Relaxed structures: Pa-3 MgSe2(110) on P42/nmc ZrO2(100)

1 cell of MgSe2(110) on 3 of ZrO2(100), with [001] along [011]; the film is strained by −1.1% and −3.3% in the plane and +1.8% along its normal. The learned potential PET-MAD placed the film on the substrate, for up to three pairs of terminations. DFT then relaxed up to 6 Å on each side of the interface, with the rest of the substrate held and the rest of the film rigid, and the same atoms of each slab alone.

The interface (16 Mg, 66 O, 32 Se and 33 Zr atoms), relaxed in r2SCAN+rVV10:
147
Lattice="3.5958 5.2012 0 -7.1917 5.2012 0 0 0 51.2" pbc="T T F"
O -1.799 3.429 6.729
O 1.797 3.429 6.729
O -5.395 6.178 6.674
O -1.799 6.178 6.674
O 1.797 6.178 6.674
O -1.799 8.63 6.729
Zr 0 2.107 7.013
Zr -3.596 7.309 7.013
Zr 0 7.309 7.013
Zr -5.393 4.759 8.278
Zr -1.797 4.759 8.278
Zr 1.799 4.759 8.278
O 0.001 0.749 8.532
O -3.594 5.95 8.532
O 0.001 5.95 8.532
O -3.597 3.389 8.566
O -0.001 3.389 8.566
O -3.597 8.59 8.566
O -5.396 4.185 10.342
O -1.8 4.185 10.342
O 1.796 4.185 10.342
O -1.797 1.598 10.497
Zr 0.003 2.546 10.5
O -5.393 6.799 10.497
O -1.797 6.799 10.497
Zr -3.593 7.747 10.5
Zr 0.003 7.747 10.5
O 0 1.041 12.184
O -3.596 3.642 12.184
O 0 3.642 12.184
Zr -5.394 5.201 12.184
Zr -1.798 5.201 12.184
Zr 1.798 5.201 12.184
O -3.596 6.242 12.184
O 0 6.242 12.184
O -3.596 8.843 12.184
O -1.798 1.56 13.982
Zr -3.596 2.601 13.982
Zr 0 2.601 13.982
O -5.394 4.16 13.982
O -1.798 4.16 13.982
O 1.798 4.16 13.982
O -5.394 6.761 13.982
O -1.798 6.761 13.982
Zr -3.596 7.802 13.982
O 0 1.041 15.78
O -3.596 3.642 15.78
O 0 3.642 15.78
Zr -5.394 5.201 15.78
Zr -1.798 5.201 15.78
Zr 1.798 5.201 15.78
O -3.596 6.242 15.78
O 0 6.242 15.78
O -3.596 8.843 15.78
O -1.798 1.56 17.578
Zr -3.596 2.601 17.578
Zr 0 2.601 17.578
O -5.394 4.16 17.578
O -1.798 4.16 17.578
O 1.798 4.16 17.578
O -5.394 6.761 17.578
O -1.798 6.761 17.578
Zr -3.596 7.802 17.578
O 0 1.041 19.376
O -3.596 3.642 19.376
O 0 3.642 19.376
Zr -5.394 5.201 19.376
Zr -1.798 5.201 19.376
Zr 1.798 5.201 19.376
O -3.596 6.242 19.376
O 0 6.242 19.376
O -3.596 8.843 19.376
Zr 0.034 2.616 21.116
O -5.397 6.748 21.095
O -1.801 6.847 21.05
Zr -3.603 7.722 21.098
Zr -3.561 2.595 21.153
O -5.22 4.165 21.203
O -1.889 4.217 21.192
O 1.693 4.167 21.169
O -1.76 1.536 21.257
O -3.585 8.865 22.827
O -0.234 3.501 22.928
Zr -5.306 4.931 23.04
Zr 1.876 5.221 23.013
O -0.184 6.136 23.034
O 0.25 0.971 23.15
O -3.419 3.533 23.125
O -3.656 6.22 23.122
Zr -1.782 4.884 23.337
O -1.826 1.522 24.429
O 1.721 3.805 24.436
Zr -3.628 7.773 24.591
O -1.813 8.864 24.602
Zr 0.072 2.432 24.658
Zr -0.174 7.444 24.768
O -1.966 6.37 25.1
O -1.274 3.922 25.189
O -5.324 6.84 25.561
Se 2.952 4.541 26.557
Mg -1.695 5.053 26.765
Se -3.902 3.442 27.32
Se 0.651 6.434 27.254
Mg -5.164 7.357 27.497
Se -6.633 5.399 28.4
Se -2.922 6.703 28.607
Se -1.003 3.631 29.42
Se 1.347 3.574 29.687
Mg 2 6.218 29.671
Mg -1.629 8.759 29.656
Se -3.791 5.604 30.535
Se -0.233 6.888 30.958
Mg -1.604 4.803 31.864
Mg -5.212 7.448 31.935
Se -2.998 8.954 31.938
Se -0.235 0.769 31.97
Se -3.018 2.799 32.887
Se 0.584 4.099 33.27
Se -2.235 6.117 34.236
Mg 1.978 6.143 34.233
Se -4.599 6.163 34.238
Mg -1.62 8.743 34.239
Se -0.22 2.979 35.203
Se -3.821 9.483 35.588
Se 0.603 6.332 36.55
Se -3.841 3.346 36.554
Mg -1.619 4.836 36.554
Mg -5.215 7.441 36.557
Se -6.614 5.4 37.522
Se -3.012 6.699 37.904
Se 1.36 3.517 38.871
Se -1.003 3.563 38.872
Mg 1.976 6.143 38.873
Mg -1.618 8.744 38.867
Se -3.8 5.583 39.857
Se -0.215 6.9 40.16
Se -0.222 0.729 41.081
Se -3.059 8.896 41.125
Mg -1.563 4.936 41.271
Mg -5.209 7.373 41.314
Se -2.905 2.783 42.096
Se 0.567 3.978 42.743
Mg 2.019 6.138 43.25
Mg -1.508 8.764 43.162
Se -4.6 6.103 43.638
Se -2.206 6.237 43.557
Se -0.44 2.817 44.576

The strained slab of Pa-3 MgSe2(110) alone (16 Mg and 32 Se atoms), relaxed in r2SCAN+rVV10:
48
Lattice="3.5958 5.2012 0 -7.1917 5.2012 0 0 0 32" pbc="T T F"
Se -4.034 9.307 6.815
Se 0.57 6.291 7.689
Se -3.765 3.384 7.79
Mg -1.614 4.891 8.219
Mg -5.214 7.489 8.177
Se -6.724 5.346 8.647
Se -3.028 6.75 9.294
Mg 1.892 6.11 10.048
Mg -1.541 8.813 10.081
Se -1.013 3.481 10.276
Se 1.344 3.516 10.35
Se -3.818 5.583 11.21
Se -0.24 6.894 11.534
Se -0.275 0.727 12.475
Mg -1.622 4.845 12.546
Se -2.974 8.937 12.469
Mg -5.214 7.41 12.582
Se -3.023 2.783 13.483
Se 0.579 4.082 13.865
Se -4.604 6.147 14.833
Se -2.24 6.101 14.832
Mg 1.972 6.127 14.828
Mg -1.625 8.727 14.834
Se -0.225 2.963 15.798
Se -3.826 9.466 16.183
Se -3.846 3.33 17.149
Mg -1.624 4.819 17.149
Se 0.598 6.315 17.145
Mg -5.22 7.424 17.152
Se -6.619 5.383 18.117
Se -3.017 6.683 18.499
Se -1.008 3.546 19.467
Se 1.355 3.5 19.466
Mg 1.971 6.126 19.468
Mg -1.623 8.727 19.462
Se -3.805 5.566 20.452
Se -0.22 6.883 20.755
Se -0.227 0.712 21.676
Se -3.064 8.879 21.72
Mg -1.568 4.919 21.866
Mg -5.214 7.356 21.909
Se -2.91 2.766 22.691
Se 0.562 3.961 23.338
Mg 2.014 6.122 23.845
Mg -1.513 8.748 23.757
Se -4.605 6.086 24.233
Se -2.211 6.221 24.153
Se -0.445 2.8 25.171
